Relaxed structures from a DFT study of the reaction MoO2Cl2 → MoO2Cl* + Cl* (dissociative adsorption) on bare Ru(0001)

They can include metastable forms and reference structures, such as a clean host or a free molecule. Learned potentials proposed many of the starting structures, and made any amorphous part.

A slab (Cl2MoO2Ru64), relaxed in r2SCAN+rVV10 with the first 32 atoms held:
69
Lattice="10.788 0 0 -5.394 9.3427 0 0 0 22.5" pbc="T T F"
Ru 0 1.557 6
Ru 2.697 1.557 6
Ru 5.394 1.557 6
Ru 8.091 1.557 6
Ru -1.348 3.893 6
Ru 1.349 3.893 6
Ru 4.046 3.893 6
Ru 6.743 3.893 6
Ru -2.697 6.229 6
Ru 0 6.229 6
Ru 2.697 6.229 6
Ru 5.394 6.229 6
Ru -4.045 8.564 6
Ru -1.348 8.564 6
Ru 1.349 8.564 6
Ru 4.046 8.564 6
Ru 1.349 0.779 8.126
Ru 4.045 0.779 8.126
Ru 6.743 0.779 8.126
Ru 9.44 0.779 8.126
Ru 0 3.114 8.126
Ru 2.697 3.114 8.126
Ru 5.394 3.114 8.126
Ru 8.091 3.114 8.126
Ru -1.348 5.45 8.126
Ru 1.349 5.45 8.126
Ru 4.046 5.45 8.126
Ru 6.743 5.45 8.126
Ru -2.697 7.786 8.126
Ru 0 7.786 8.126
Ru 2.697 7.786 8.126
Ru 5.394 7.786 8.126
Ru -0.003 1.554 10.25
Ru -0.01 6.233 10.229
Ru 2.695 6.228 10.236
Ru 5.397 6.232 10.23
Ru 2.695 1.561 10.257
Ru 5.39 1.567 10.257
Ru 8.088 1.557 10.253
Ru -1.359 3.89 10.268
Ru 1.351 3.892 10.265
Ru 4.044 3.899 10.253
Ru 6.736 3.889 10.259
Ru -2.695 6.227 10.258
Ru -4.053 8.569 10.261
Ru -1.347 8.573 10.263
Ru 1.345 8.574 10.265
Ru 4.046 8.56 10.251
Ru 4.036 0.745 12.296
Ru 1.34 0.756 12.297
Ru 6.753 0.768 12.296
Ru 9.432 0.771 12.303
Ru -0.028 3.079 12.287
Ru 8.103 3.105 12.296
Ru -1.36 5.448 12.32
Ru 1.322 5.473 12.304
Ru 4.048 5.506 12.33
Ru 6.753 5.473 12.293
Ru -2.736 7.812 12.291
Ru -0.005 7.802 12.328
Ru 2.732 7.799 12.293
Ru 5.386 7.769 12.304
Ru 2.621 3.075 12.353
Ru 5.459 3.083 12.364
Cl -0.017 6.231 14.236
O 2.602 3.143 14.417
O 5.465 3.185 14.434
Mo 4.02 4.22 14.444
Cl 3.961 5.813 16.056

A slab (Cl2MoO2Ru64), relaxed in r2SCAN+rVV10 with the first 32 atoms held:
69
Lattice="10.788 0 0 -5.394 9.3427 0 0 0 22.5" pbc="T T F"
Ru 0 1.557 6
Ru 2.697 1.557 6
Ru 5.394 1.557 6
Ru 8.091 1.557 6
Ru -1.348 3.893 6
Ru 1.349 3.893 6
Ru 4.046 3.893 6
Ru 6.743 3.893 6
Ru -2.697 6.229 6
Ru 0 6.229 6
Ru 2.697 6.229 6
Ru 5.394 6.229 6
Ru -4.045 8.564 6
Ru -1.348 8.564 6
Ru 1.349 8.564 6
Ru 4.046 8.564 6
Ru 1.349 0.779 8.126
Ru 4.045 0.779 8.126
Ru 6.743 0.779 8.126
Ru 9.44 0.779 8.126
Ru 0 3.114 8.126
Ru 2.697 3.114 8.126
Ru 5.394 3.114 8.126
Ru 8.091 3.114 8.126
Ru -1.348 5.45 8.126
Ru 1.349 5.45 8.126
Ru 4.046 5.45 8.126
Ru 6.743 5.45 8.126
Ru -2.697 7.786 8.126
Ru 0 7.786 8.126
Ru 2.697 7.786 8.126
Ru 5.394 7.786 8.126
Ru 8.091 1.551 10.247
Ru -0.015 6.231 10.247
Ru 2.699 6.229 10.232
Ru 5.393 6.233 10.227
Ru -0.006 1.558 10.255
Ru 2.698 1.565 10.262
Ru 5.391 1.561 10.257
Ru -1.348 3.891 10.263
Ru 1.347 3.884 10.269
Ru 4.04 3.901 10.256
Ru 6.738 3.892 10.259
Ru -2.69 6.234 10.252
Ru -4.051 8.563 10.263
Ru -1.359 8.572 10.259
Ru 1.349 8.57 10.258
Ru 4.051 8.563 10.254
Ru 4.033 0.742 12.296
Ru 1.339 0.753 12.298
Ru 6.755 0.785 12.292
Ru 9.444 0.783 12.302
Ru -0.035 3.104 12.298
Ru 8.114 3.118 12.294
Ru -1.387 5.426 12.293
Ru 1.32 5.474 12.301
Ru 4.07 5.484 12.334
Ru 6.767 5.474 12.293
Ru -2.718 7.796 12.298
Ru -0.004 7.794 12.311
Ru 2.7 7.772 12.321
Ru 5.395 7.772 12.302
Ru 2.625 3.076 12.362
Ru 5.469 3.075 12.355
Cl 1.297 7.029 14.239
O 5.501 3.088 14.418
O 2.635 3.152 14.434
Mo 4.09 4.174 14.445
Cl 4.195 5.745 16.078

A slab (Cl2MoO2Ru64), relaxed in r2SCAN+rVV10 with the first 32 atoms held:
69
Lattice="10.788 0 0 -5.394 9.3427 0 0 0 22.5" pbc="T T F"
Ru 0 1.557 6
Ru 2.697 1.557 6
Ru 5.394 1.557 6
Ru 8.091 1.557 6
Ru -1.348 3.893 6
Ru 1.349 3.893 6
Ru 4.046 3.893 6
Ru 6.743 3.893 6
Ru -2.697 6.229 6
Ru 0 6.229 6
Ru 2.697 6.229 6
Ru 5.394 6.229 6
Ru -4.045 8.564 6
Ru -1.348 8.564 6
Ru 1.349 8.564 6
Ru 4.046 8.564 6
Ru 1.349 0.779 8.126
Ru 4.045 0.779 8.126
Ru 6.743 0.779 8.126
Ru 9.44 0.779 8.126
Ru 0 3.114 8.126
Ru 2.697 3.114 8.126
Ru 5.394 3.114 8.126
Ru 8.091 3.114 8.126
Ru -1.348 5.45 8.126
Ru 1.349 5.45 8.126
Ru 4.046 5.45 8.126
Ru 6.743 5.45 8.126
Ru -2.697 7.786 8.126
Ru 0 7.786 8.126
Ru 2.697 7.786 8.126
Ru 5.394 7.786 8.126
Ru 2.696 1.549 10.25
Ru 8.084 1.558 10.249
Ru -1.348 3.895 10.228
Ru 1.349 3.886 10.237
Ru 6.738 3.891 10.249
Ru -0.008 6.236 10.237
Ru -1.357 8.571 10.249
Ru 0 1.561 10.263
Ru 5.392 1.559 10.259
Ru 4.045 3.894 10.263
Ru -2.697 6.231 10.263
Ru 2.688 6.227 10.258
Ru 5.385 6.228 10.261
Ru -4.049 8.566 10.261
Ru 1.346 8.568 10.264
Ru 4.039 8.561 10.261
Ru 1.347 0.77 12.299
Ru 4.048 0.784 12.299
Ru 6.712 0.794 12.294
Ru 9.459 0.767 12.287
Ru 0.01 3.133 12.329
Ru 2.694 3.079 12.292
Ru 5.388 3.088 12.293
Ru 8.083 3.112 12.321
Ru 1.336 5.446 12.328
Ru -1.331 5.454 12.327
Ru 6.739 5.479 12.287
Ru -2.709 7.795 12.299
Ru -0.035 7.807 12.293
Ru 5.439 7.815 12.295
Ru 4.112 5.403 12.353
Ru 2.687 7.874 12.353
Cl -1.394 3.873 14.226
O 4.104 5.388 14.421
Mo 2.474 6.103 14.445
O 2.656 7.874 14.42
Cl 1.138 5.328 16.101

A slab (Cl2MoO2Ru64), relaxed in r2SCAN+rVV10 with the first 32 atoms held:
69
Lattice="10.788 0 0 -5.394 9.3427 0 0 0 22.5" pbc="T T F"
Ru 0 1.557 6
Ru 2.697 1.557 6
Ru 5.394 1.557 6
Ru 8.091 1.557 6
Ru -1.348 3.893 6
Ru 1.348 3.893 6
Ru 4.045 3.893 6
Ru 6.743 3.893 6
Ru -2.697 6.228 6
Ru 0 6.228 6
Ru 2.697 6.228 6
Ru 5.394 6.228 6
Ru -4.045 8.564 6
Ru -1.348 8.564 6
Ru 1.348 8.564 6
Ru 4.045 8.564 6
Ru 1.348 0.779 8.126
Ru 4.045 0.779 8.126
Ru 6.743 0.779 8.126
Ru 9.44 0.779 8.126
Ru 0 3.114 8.126
Ru 2.697 3.114 8.126
Ru 5.394 3.114 8.126
Ru 8.091 3.114 8.126
Ru -1.348 5.45 8.126
Ru 1.348 5.45 8.126
Ru 4.045 5.45 8.126
Ru 6.743 5.45 8.126
Ru -2.697 7.786 8.126
Ru 0 7.786 8.126
Ru 2.697 7.786 8.126
Ru 5.394 7.786 8.126
Ru 0.001 1.558 10.233
Ru 5.396 1.557 10.247
Ru -1.356 3.892 10.241
Ru -2.71 6.232 10.245
Ru 2.697 1.559 10.261
Ru 8.091 1.562 10.256
Ru 1.339 3.892 10.255
Ru 4.039 3.893 10.255
Ru 6.74 3.892 10.261
Ru 0.005 6.228 10.261
Ru 2.691 6.23 10.255
Ru 5.391 6.231 10.261
Ru -4.055 8.563 10.254
Ru -1.349 8.573 10.257
Ru 1.355 8.571 10.254
Ru 4.04 8.565 10.263
Ru 1.33 0.758 12.292
Ru 4.061 0.793 12.289
Ru 6.754 0.797 12.301
Ru 9.447 0.793 12.305
Ru -0.046 3.081 12.341
Ru 5.418 3.121 12.296
Ru 8.093 3.1 12.305
Ru 6.706 5.429 12.296
Ru -1.385 5.465 12.305
Ru 4.084 5.477 12.294
Ru -2.699 7.792 12.307
Ru -0.018 7.802 12.308
Ru 2.721 7.807 12.298
Ru 5.371 7.788 12.298
Ru 2.76 3.065 12.352
Ru 1.366 5.518 12.355
Cl -1.39 7.032 14.229
O 2.685 2.953 14.422
Mo 1.085 3.728 14.446
O 1.369 5.485 14.411
Cl -0.314 3.02 16.082
